Relaxed structures from a DFT study of a vacancy of Si next to interstitial F in SiGe (F-43m)

They can include metastable forms and reference structures, such as a clean host or a free molecule. Learned potentials proposed many of the starting structures, and made any amorphous part.

A periodic cell (FGe108Si107, net moment 1 μB), relaxed in HSE06:
216
Lattice="-0.0001 0 -16.6403 16.6402 0 0.0001 0 -16.6402 0" pbc="T T T"
Ge 0.001 -11.102 -16.636
Ge 5.543 -11.106 -16.632
Ge 2.768 -8.329 -16.634
Ge 8.311 -8.321 -16.638
Ge 13.866 -8.325 -16.632
Ge 11.085 -5.551 -16.626
Ge 16.637 -5.554 -16.636
Si 1.387 -15.261 -15.261
Si 6.924 -15.252 -15.272
Si 12.477 -15.255 -15.263
Si 4.151 -12.484 -15.254
Si 9.702 -12.48 -15.258
Si 15.249 -12.483 -15.255
Si 12.474 -9.708 -15.251
Si 4.153 -6.934 -15.251
Si 1.386 -4.163 -15.255
Si 6.923 -4.162 -15.259
Si 12.496 -4.164 -15.263
Si 4.154 -1.39 -15.262
Si 9.696 -1.388 -15.276
Si 15.262 -1.39 -15.266
Si 1.384 -9.71 -15.244
Si 6.923 -9.706 -15.249
Si 9.691 -6.935 -15.243
Si 15.256 -6.936 -15.243
Ge 8.319 -16.632 -13.888
Ge 13.874 -16.637 -13.883
Ge 0.004 -13.864 -13.874
Ge 5.546 -13.861 -13.877
Ge 11.094 -13.863 -13.875
Ge 8.318 -11.088 -13.87
Ge 13.867 -11.091 -13.867
Ge 0.008 -8.317 -13.852
Ge 5.539 -8.314 -13.857
Ge 11.088 -8.318 -13.864
Ge 2.772 -5.544 -13.862
Ge 8.301 -5.544 -13.858
Ge 13.873 -5.547 -13.859
Ge 0.001 -2.774 -13.869
Ge 5.541 -2.772 -13.872
Ge 11.104 -2.769 -13.902
Ge 2.772 -0.004 -13.869
Ge 2.776 -11.075 -13.843
Si 4.158 -15.242 -12.496
Si 9.702 -15.245 -12.493
Si 15.255 -15.248 -12.49
Si 1.387 -12.477 -12.477
Si 6.924 -12.466 -12.486
Si 12.477 -12.475 -12.483
Si 9.7 -9.701 -12.478
Si 15.255 -9.705 -12.476
Si 1.392 -6.92 -12.457
Si 6.91 -6.925 -12.458
Si 12.48 -6.934 -12.478
Si 4.157 -4.153 -12.475
Si 9.736 -4.161 -12.517
Si 15.26 -4.155 -12.472
Si 1.383 -1.388 -12.477
Si 6.939 -1.379 -12.502
Si 12.478 -1.381 -12.506
Si 4.149 -9.658 -12.432
Ge 8.38 -2.748 -11.154
Ge 5.559 -16.617 -11.121
Ge 11.107 -16.623 -11.115
Ge 2.772 -13.869 -11.093
Ge 8.32 -13.85 -11.106
Ge 13.875 -13.855 -11.1
Ge 0.011 -11.08 -11.089
Ge 5.539 -11.081 -11.088
Ge 11.091 -11.086 -11.095
Ge 8.309 -8.316 -11.088
Ge 13.868 -8.318 -11.092
Ge 0.007 -5.539 -11.071
Ge 5.526 -5.526 -11.06
Ge 11.089 -5.548 -11.097
Ge 2.762 -2.781 -11.085
Ge 13.849 -2.77 -11.111
Ge 16.631 0.002 -11.099
Ge 2.786 -8.226 -11.001
Si 7.027 -4.156 -9.789
Si 1.383 -15.261 -9.709
Si 6.939 -15.236 -9.719
Si 12.478 -15.232 -9.717
Si 4.154 -12.476 -9.707
Si 9.697 -12.462 -9.709
Si 15.262 -12.472 -9.707
Si 1.393 -9.685 -9.693
Si 6.91 -9.684 -9.698
Si 12.482 -9.705 -9.706
Si 9.701 -6.934 -9.704
Si 15.251 -6.929 -9.7
Si 12.476 -4.16 -9.715
Si 1.376 -4.137 -9.659
Si 9.734 -1.371 -9.727
Si 15.213 -1.369 -9.729
Si 4.15 -1.349 -9.749
Si 4.126 -6.768 -9.533
Ge 5.788 -2.58 -8.518
Ge 8.38 -16.584 -8.35
Ge 13.849 -16.626 -8.328
Ge 0.001 -13.869 -8.323
Ge 5.541 -13.866 -8.326
Ge 11.104 -13.836 -8.329
Ge 2.772 -11.088 -8.315
Ge 8.303 -11.081 -8.319
Ge 13.876 -11.085 -8.32
Ge 5.528 -8.287 -8.3
Ge 11.088 -8.325 -8.321
Ge 16.637 -8.309 -8.311
Ge 8.322 -5.544 -8.314
Ge 13.854 -5.548 -8.32
Ge 11.096 -2.769 -8.328
Ge 16.58 -2.751 -8.346
Ge 2.762 -0.013 -8.317
Ge 2.717 -5.328 -8.047
F 4.91 -3.69 -7.41
Si 1.376 -1.439 -6.96
Si 4.157 -15.263 -6.945
Si 15.259 -15.266 -6.943
Si 9.736 -15.221 -6.936
Si 1.386 -12.483 -6.935
Si 6.923 -12.479 -6.935
Si 12.496 -12.475 -6.934
Si 4.151 -9.697 -6.925
Si 9.707 -9.715 -6.932
Si 15.255 -9.703 -6.924
Si 1.355 -6.921 -6.886
Si 6.93 -6.928 -6.917
Si 12.472 -6.94 -6.933
Si 9.715 -4.158 -6.939
Si 15.238 -4.165 -6.933
Si 12.476 -1.383 -6.937
Si 7.027 -1.309 -6.941
Ge 2.717 -3.052 -5.771
Ge 2.772 -13.876 -5.554
Ge 8.301 -13.88 -5.553
Ge 13.873 -13.879 -5.551
Ge 8.322 -2.784 -5.554
Ge 0.007 -0.026 -5.559
Ge 5.526 -0.038 -5.571
Ge 5.537 -11.093 -5.546
Ge 11.085 -11.112 -5.547
Ge 16.637 -11.102 -5.544
Ge 2.755 -8.326 -5.532
Ge 8.325 -8.325 -5.545
Ge 13.842 -8.34 -5.543
Ge 5.55 -5.612 -5.486
Ge 11.09 -5.551 -5.546
Ge 16.569 -5.583 -5.514
Ge 13.854 -2.777 -5.549
Ge 11.089 -0.001 -5.549
Si 4.125 -1.566 -4.33
Si 1.392 -15.281 -4.178
Si 6.91 -15.28 -4.172
Si 12.48 -15.259 -4.164
Si 4.153 -12.487 -4.163
Si 9.691 -12.495 -4.163
Si 15.256 -12.495 -4.161
Si 1.377 -9.718 -4.15
Si 6.928 -9.708 -4.162
Si 12.465 -9.727 -4.155
Si 9.707 -6.94 -4.158
Si 1.355 -4.21 -4.176
Si 6.93 -4.18 -4.17
Si 12.472 -4.164 -4.158
Si 9.701 -1.393 -4.163
Si 15.251 -1.397 -4.169
Si 4.146 -6.966 -4.132
Si 15.204 -6.963 -4.135
Ge 2.786 -0.097 -2.871
Ge 0.008 -13.886 -2.781
Ge 5.539 -13.881 -2.784
Ge 11.088 -13.874 -2.779
Ge 2.768 -11.104 -2.769
Ge 8.311 -11.099 -2.776
Ge 13.866 -11.106 -2.773
Ge 5.541 -8.344 -2.754
Ge 11.089 -8.33 -2.768
Ge 16.627 -8.332 -2.766
Ge 2.755 -5.566 -2.772
Ge 8.325 -5.552 -2.773
Ge 13.842 -5.555 -2.758
Ge 5.528 -2.797 -2.811
Ge 11.088 -2.777 -2.773
Ge 16.637 -2.786 -2.788
Ge 8.309 -0.009 -2.782
Ge 13.868 -0.006 -2.779
Si 4.149 -15.306 -1.44
Si 9.7 -15.26 -1.397
Si 15.255 -15.261 -1.393
Si 1.384 -12.494 -1.388
Si 6.923 -12.489 -1.392
Si 12.474 -12.487 -1.39
Si 4.154 -9.726 -1.371
Si 9.696 -9.712 -1.385
Si 15.248 -9.719 -1.379
Si 1.377 -6.947 -1.38
Si 6.928 -6.936 -1.39
Si 12.465 -6.942 -1.371
Si 4.151 -4.173 -1.401
Si 9.707 -4.165 -1.382
Si 15.254 -4.174 -1.394
Si 1.393 -1.405 -1.413
Si 6.909 -1.4 -1.413
Si 12.482 -1.392 -1.393
Ge 2.776 -13.895 -0.023
Ge 8.318 -13.868 -0.01
Ge 13.867 -13.871 -0.006
Ge 11.09 -11.095 -0.002
Ge 5.537 -5.551 -0.005
Ge 2.772 -2.783 -0.01
Ge 8.303 -2.779 -0.017
Ge 13.876 -2.777 -0.012
Ge 0.011 -0.008 -0.018
Ge 5.539 -0.009 -0.017
Ge 11.091 -0.002 -0.012

A periodic cell (FGe108Si107, charge +1), relaxed in HSE06:
216
Lattice="-0.0001 0 -16.6403 16.6402 0 0.0001 0 -16.6402 0" pbc="T T T"
Ge 8.328 -8.34 -16.638
Ge 5.596 -5.588 -16.622
Ge 2.997 -2.844 -16.569
Ge 8.331 -2.778 -16.635
Ge 13.814 -2.787 -16.626
Ge 5.587 -0.004 -16.628
Si 1.359 -15.382 -15.386
Si 12.471 -15.251 -15.261
Si 4.146 -12.487 -15.255
Si 9.711 -12.47 -15.255
Si 15.258 -12.492 -15.268
Si 1.383 -9.703 -15.258
Si 6.924 -9.713 -15.255
Si 12.49 -9.706 -15.258
Si 4.161 -6.937 -15.255
Si 9.706 -6.947 -15.251
Si 15.254 -6.919 -15.259
Si 1.37 -4.116 -15.298
Si 15.235 -1.4 -15.296
Si 6.95 -15.239 -15.246
Si 6.956 -4.169 -15.244
Si 12.448 -4.173 -15.241
Si 4.244 -1.368 -15.186
Si 9.707 -1.383 -15.25
Ge 8.326 -16.636 -13.861
Ge 13.866 -16.635 -13.888
Ge 0.005 -13.934 -13.94
Ge 5.541 -13.865 -13.87
Ge 11.093 -13.86 -13.868
Ge 2.765 -11.095 -13.872
Ge 8.317 -11.092 -13.869
Ge 13.877 -11.097 -13.874
Ge 0 -8.309 -13.876
Ge 5.542 -8.324 -13.863
Ge 11.101 -8.325 -13.867
Ge 8.331 -5.558 -13.856
Ge 2.778 -5.514 -13.899
Ge 13.861 -5.544 -13.869
Ge 11.081 -2.774 -13.857
Ge 16.628 -2.753 -13.886
Ge 2.759 -0.006 -13.89
Ge 5.596 -2.792 -13.826
Si 4.145 -15.252 -12.498
Si 15.256 -15.261 -12.501
Si 9.71 -15.248 -12.479
Si 1.379 -12.514 -12.522
Si 6.929 -12.478 -12.483
Si 12.484 -12.476 -12.486
Si 4.153 -9.71 -12.481
Si 9.706 -9.706 -12.483
Si 15.258 -9.702 -12.488
Si 1.389 -6.913 -12.501
Si 6.93 -6.936 -12.477
Si 12.483 -6.934 -12.479
Si 4.161 -4.159 -12.477
Si 9.706 -4.162 -12.466
Si 15.254 -4.154 -12.495
Si 1.384 -1.388 -12.491
Si 6.957 -1.381 -12.457
Si 12.484 -1.389 -12.491
Ge 11.1 -16.637 -11.1
Ge 2.767 -13.866 -11.105
Ge 8.316 -13.864 -11.097
Ge 13.873 -13.865 -11.108
Ge 0.001 -11.104 -11.117
Ge 5.544 -11.091 -11.095
Ge 11.094 -11.091 -11.098
Ge 2.77 -8.309 -11.104
Ge 8.321 -8.32 -11.094
Ge 13.871 -8.319 -11.095
Ge 5.542 -5.55 -11.09
Ge 0 -5.538 -11.104
Ge 11.101 -5.547 -11.088
Ge 2.768 -2.771 -11.099
Ge 8.328 -2.775 -11.073
Ge 13.872 -2.769 -11.102
Ge -0.001 0.001 -11.104
Ge 5.534 0.001 -11.105
Si 6.92 -15.251 -9.718
Si 1.381 -15.249 -9.716
Si 12.484 -15.248 -9.717
Si 4.151 -12.477 -9.715
Si 9.704 -12.476 -9.713
Si 15.253 -12.474 -9.718
Si 1.381 -9.699 -9.714
Si 6.931 -9.704 -9.709
Si 12.478 -9.701 -9.712
Si 4.153 -6.933 -9.703
Si 9.706 -6.93 -9.708
Si 15.258 -6.925 -9.712
Si 1.383 -4.156 -9.71
Si 6.924 -4.158 -9.701
Si 12.49 -4.155 -9.708
Si 4.153 -1.384 -9.712
Si 9.717 -1.383 -9.704
Si 15.254 -1.382 -9.713
Ge 2.765 -16.637 -8.328
Ge 8.312 -16.633 -8.334
Ge 13.866 -16.635 -8.328
Ge 5.54 -13.86 -8.327
Ge 11.093 -13.861 -8.332
Ge 16.635 -13.862 -8.329
Ge 2.77 -11.09 -8.323
Ge 8.319 -11.089 -8.324
Ge 13.867 -11.085 -8.329
Ge 0.001 -8.297 -8.31
Ge 5.544 -8.318 -8.322
Ge 11.094 -8.315 -8.322
Ge 2.765 -5.541 -8.318
Ge 8.317 -5.545 -8.322
Ge 13.877 -5.54 -8.317
Ge 5.531 -2.77 -8.317
Ge 11.104 -2.77 -8.321
Ge 16.637 -2.768 -8.323
Si 9.696 -15.246 -6.951
Si 4.153 -15.255 -6.942
Si 15.243 -15.241 -6.943
Si 1.375 -12.479 -6.935
Si 6.926 -12.473 -6.94
Si 12.476 -12.469 -6.944
Si 4.151 -9.698 -6.936
Si 9.704 -9.7 -6.937
Si 15.253 -9.696 -6.939
Si 1.379 -6.892 -6.9
Si 6.929 -6.93 -6.935
Si 12.484 -6.927 -6.938
Si 4.146 -4.158 -6.926
Si 9.711 -4.158 -6.943
Si 15.258 -4.145 -6.921
Si 1.38 -1.378 -6.937
Si 6.935 -1.392 -6.944
Si 12.48 -1.374 -6.935
Ge 5.558 -16.621 -5.56
Ge 11.076 -16.632 -5.566
Ge 8.319 -13.855 -5.558
Ge 13.855 -13.857 -5.557
Ge 5.54 -11.086 -5.553
Ge 11.093 -11.082 -5.553
Ge 16.635 -11.084 -5.551
Ge 11.093 -5.545 -5.553
Ge 8.326 -2.773 -5.557
Ge 16.611 -0.007 -5.561
Ge 2.782 -13.869 -5.544
Ge 2.767 -8.308 -5.547
Ge 8.316 -8.316 -5.549
Ge 13.873 -8.306 -5.548
Ge 0.005 -5.473 -5.48
Ge 5.541 -5.543 -5.549
Ge 2.746 -2.773 -5.54
Ge 13.858 -2.77 -5.544
Si 1.328 -15.252 -4.161
Si 6.943 -15.249 -4.165
Si 12.44 -15.228 -4.186
Si 4.153 -12.471 -4.159
Si 9.696 -12.462 -4.168
Si 15.243 -12.47 -4.173
Si 1.381 -9.697 -4.164
Si 6.92 -9.695 -4.163
Si 12.484 -9.696 -4.165
Si 4.145 -6.916 -4.161
Si 9.711 -6.934 -4.166
Si 15.256 -6.912 -4.153
Si 6.95 -4.168 -4.175
Si 12.471 -4.152 -4.162
Si 4.196 -1.437 -4.185
Si 9.705 -1.383 -4.17
Si 15.217 -1.353 -4.147
Si 1.359 -4.027 -4.031
Ge 2.949 -16.5 -2.914
Ge 8.328 -16.634 -2.779
Ge 13.805 -16.61 -2.803
Ge 5.558 -13.853 -2.792
Ge 16.611 -13.852 -2.766
Ge 11.076 -13.848 -2.782
Ge 2.765 -11.085 -2.776
Ge 8.312 -11.08 -2.78
Ge 13.866 -11.085 -2.778
Ge -0.001 -8.31 -2.774
Ge 5.534 -8.308 -2.774
Ge 11.1 -8.313 -2.777
Ge 8.326 -5.552 -2.777
Ge 2.76 -5.523 -2.767
Ge 13.866 -5.525 -2.778
Ge 5.587 -2.785 -2.769
Ge 11.083 -2.769 -2.777
Ge 16.589 -2.568 -2.614
Si 15.217 -15.267 -1.42
Si 9.705 -15.243 -1.39
Si 1.38 -12.477 -1.395
Si 6.935 -12.47 -1.381
Si 12.48 -12.479 -1.399
Si 4.153 -9.701 -1.389
Si 9.717 -9.71 -1.39
Si 15.254 -9.701 -1.391
Si 6.957 -6.956 -1.393
Si 1.384 -6.923 -1.385
Si 12.484 -6.923 -1.384
Si 4.245 -4.228 -1.405
Si 9.707 -4.164 -1.39
Si 15.235 -4.117 -1.373
Si 6.958 -1.386 -1.387
Si 12.463 -1.381 -1.392
Si 4.196 -15.229 -1.336
F 2.402 -1.603 -1.17
Ge 16.59 -0.159 -0.206
Ge 11.083 -16.636 -0.004
Ge 2.746 -13.874 0
Ge 8.326 -13.856 0
Ge 13.858 -13.869 -0.003
Ge 5.531 -11.096 -0.003
Ge 11.104 -11.093 -0.003
Ge 16.638 -11.09 -0.005
Ge 2.768 -8.315 -0.002
Ge 13.872 -8.312 -0.004
Ge 11.081 -5.556 0.001
Ge 16.629 -5.528 -0.02

A periodic cell (FGe108Si107, charge -2, net moment 1 μB), relaxed in HSE06:
216
Lattice="-0.0001 0 -16.6403 16.6402 0 0.0001 0 -16.6402 0" pbc="T T T"
Ge 13.8 -13.794 -16.625
Ge 11.069 -11.068 -16.636
Ge 13.875 -8.312 -16.638
Ge 0.034 -5.52 -16.618
Ge 16.352 -16.441 -16.444
Si 4.097 -1.482 -15.356
Si 1.423 -15.256 -15.258
Si 6.911 -15.275 -15.277
Si 4.155 -12.502 -15.277
Si 9.692 -12.477 -15.257
Si 15.252 -12.466 -15.25
Si 1.392 -9.702 -15.258
Si 6.927 -9.705 -15.259
Si 12.482 -9.699 -15.255
Si 4.159 -6.915 -15.255
Si 9.707 -6.93 -15.255
Si 15.272 -6.921 -15.262
Si 6.924 -4.16 -15.257
Si 12.492 -4.156 -15.261
Si 1.481 -4.099 -15.321
Si 9.7 -1.388 -15.255
Si 12.46 -15.241 -15.243
Si 15.165 -1.392 -15.14
Ge 0.001 -13.875 -13.877
Ge 5.545 -13.877 -13.879
Ge 11.076 -13.857 -13.859
Ge 2.776 -11.105 -13.883
Ge 8.312 -11.09 -13.867
Ge 13.867 -11.083 -13.86
Ge 0.006 -8.315 -13.867
Ge 5.539 -8.315 -13.875
Ge 11.095 -8.314 -13.866
Ge 2.754 -5.53 -13.876
Ge 8.316 -5.543 -13.872
Ge 13.878 -5.543 -13.87
Ge 0.034 -2.792 -13.888
Ge 5.524 -2.756 -13.896
Ge 11.093 -2.774 -13.871
Ge 2.801 -0.051 -13.906
Ge 8.308 0 -13.873
Ge 13.801 -16.623 -13.797
Si 4.154 -15.275 -12.504
Si 9.692 -15.255 -12.479
Si 15.252 -15.248 -12.468
Si 1.386 -12.486 -12.488
Si 6.925 -12.484 -12.487
Si 12.478 -12.476 -12.478
Si 4.158 -9.712 -12.49
Si 9.706 -9.704 -12.482
Si 15.258 -9.699 -12.478
Si 1.397 -6.931 -12.481
Si 6.932 -6.933 -12.485
Si 12.486 -6.927 -12.482
Si 4.163 -4.159 -12.496
Si 9.708 -4.161 -12.483
Si 15.269 -4.153 -12.489
Si 1.389 -1.385 -12.491
Si 6.925 -1.397 -12.491
Si 12.44 -1.391 -12.44
Ge 11.069 -16.634 -11.07
Ge 2.776 -13.881 -11.107
Ge 8.312 -13.865 -11.092
Ge 13.867 -13.858 -11.085
Ge 0.002 -11.098 -11.1
Ge 5.544 -11.096 -11.098
Ge 11.093 -11.089 -11.091
Ge 2.774 -8.324 -11.098
Ge 8.32 -8.317 -11.095
Ge 13.871 -8.312 -11.09
Ge 0.006 -5.546 -11.095
Ge 5.546 -5.542 -11.1
Ge 11.099 -5.542 -11.093
Ge 2.778 -2.773 -11.101
Ge 8.322 -2.77 -11.098
Ge 13.874 -2.773 -11.093
Ge 0.007 -0.003 -11.094
Ge 5.547 -0.004 -11.101
Si 1.392 -15.256 -9.704
Si 6.927 -15.256 -9.706
Si 12.482 -15.253 -9.701
Si 4.158 -12.488 -9.714
Si 9.706 -12.48 -9.706
Si 15.258 -12.476 -9.701
Si 1.393 -9.714 -9.716
Si 6.933 -9.708 -9.71
Si 12.484 -9.702 -9.704
Si 4.164 -6.934 -9.713
Si 9.71 -6.93 -9.707
Si 15.26 -6.927 -9.702
Si 1.393 -4.157 -9.708
Si 6.938 -4.16 -9.712
Si 12.488 -4.158 -9.702
Si 4.161 -1.386 -9.707
Si 9.698 -1.389 -9.694
Si 15.259 -1.386 -9.703
Ge 13.875 -16.636 -8.314
Ge 0.006 -13.865 -8.317
Ge 5.539 -13.873 -8.317
Ge 11.095 -13.864 -8.316
Ge 2.774 -11.096 -8.326
Ge 8.32 -11.093 -8.319
Ge 13.871 -11.088 -8.314
Ge 0.007 -8.329 -8.331
Ge 5.55 -8.319 -8.321
Ge 11.099 -8.314 -8.316
Ge 2.782 -5.546 -8.323
Ge 8.326 -5.542 -8.318
Ge 13.878 -5.538 -8.309
Ge 0.013 -2.768 -8.314
Ge 5.555 -2.773 -8.324
Ge 11.101 -2.769 -8.315
Ge 2.778 -0.001 -8.311
Ge 8.317 -0.001 -8.317
Si 4.159 -15.253 -6.917
Si 9.707 -15.253 -6.932
Si 15.272 -15.26 -6.923
Si 1.397 -12.479 -6.933
Si 6.932 -12.483 -6.935
Si 12.487 -12.48 -6.929
Si 4.164 -9.711 -6.936
Si 9.711 -9.705 -6.932
Si 15.26 -9.7 -6.929
Si 1.395 -6.946 -6.948
Si 6.938 -6.931 -6.933
Si 12.487 -6.926 -6.928
Si 4.167 -4.154 -6.934
Si 9.714 -4.155 -6.927
Si 15.268 -4.151 -6.92
Si 1.396 -1.388 -6.915
Si 6.934 -1.382 -6.932
Si 12.491 -1.386 -6.926
Ge 0.024 -5.554 -5.556
Ge 0.034 -16.617 -5.521
Ge 2.754 -13.875 -5.532
Ge 8.316 -13.87 -5.545
Ge 13.878 -13.869 -5.545
Ge 0.006 -11.093 -5.548
Ge 5.546 -11.098 -5.544
Ge 11.099 -11.091 -5.544
Ge 2.782 -8.321 -5.548
Ge 8.326 -8.316 -5.544
Ge 13.878 -8.307 -5.54
Ge 5.553 -5.544 -5.546
Ge 11.107 -5.535 -5.537
Ge 2.813 -2.756 -5.534
Ge 8.319 -2.772 -5.544
Ge 13.895 -2.75 -5.524
Ge 5.542 -0.018 -5.539
Ge 11.097 0.001 -5.545
Si 6.924 -15.255 -4.162
Si 12.492 -15.259 -4.157
Si 4.163 -12.494 -4.161
Si 9.708 -12.481 -4.163
Si 15.27 -12.488 -4.155
Si 1.393 -9.706 -4.159
Si 6.939 -9.709 -4.162
Si 12.488 -9.7 -4.16
Si 4.167 -6.932 -4.156
Si 9.714 -6.925 -4.157
Si 15.268 -6.918 -4.153
Si 1.431 -4.18 -4.181
Si 6.925 -4.148 -4.15
Si 9.707 -1.383 -4.157
Si 1.481 -15.319 -4.1
Si 12.503 -4.148 -4.15
Si 15.316 -1.389 -4.13
Si 4.131 -1.324 -4.114
Ge 0.034 -13.886 -2.794
Ge 5.525 -13.894 -2.758
Ge 11.093 -13.869 -2.776
Ge 2.778 -11.099 -2.775
Ge 8.322 -11.096 -2.772
Ge 13.875 -11.091 -2.775
Ge 0.013 -8.312 -2.77
Ge 5.555 -8.322 -2.775
Ge 11.101 -8.313 -2.771
Ge 2.813 -5.532 -2.758
Ge 8.319 -5.542 -2.774
Ge 13.895 -5.523 -2.752
Ge 0.096 -2.786 -2.787
Ge 5.516 -2.775 -2.777
Ge 11.1 -2.768 -2.77
Ge 8.31 -0.004 -2.771
Ge 13.885 -0.002 -2.767
Ge 2.58 -0.252 -2.609
Si 4.098 -15.353 -1.484
Si 9.7 -15.253 -1.39
Si 15.164 -15.138 -1.393
Si 1.389 -12.489 -1.387
Si 6.926 -12.489 -1.399
Si 12.44 -12.437 -1.393
Si 4.161 -9.705 -1.388
Si 9.698 -9.692 -1.391
Si 15.259 -9.701 -1.388
Si 1.396 -6.913 -1.39
Si 6.934 -6.929 -1.384
Si 12.491 -6.924 -1.388
Si 9.707 -4.155 -1.385
Si 15.315 -4.129 -1.39
Si 6.911 -1.39 -1.392
Si 12.487 -1.378 -1.38
Si 4.13 -4.111 -1.327
F 0.285 -0.996 -1.005
Ge 2.579 -2.608 -0.254
Ge 2.802 -13.904 -0.053
Ge 11.089 -16.637 0.002
Ge 8.308 -13.871 -0.002
Ge 0.007 -11.092 -0.005
Ge 5.547 -11.099 -0.006
Ge 2.778 -8.309 -0.003
Ge 8.316 -8.314 -0.003
Ge 5.541 -5.536 -0.02
Ge 11.097 -5.543 -0.001
Ge 8.31 -2.769 -0.006
Ge 13.885 -2.765 -0.004
Ge 5.5 -0.013 -0.015
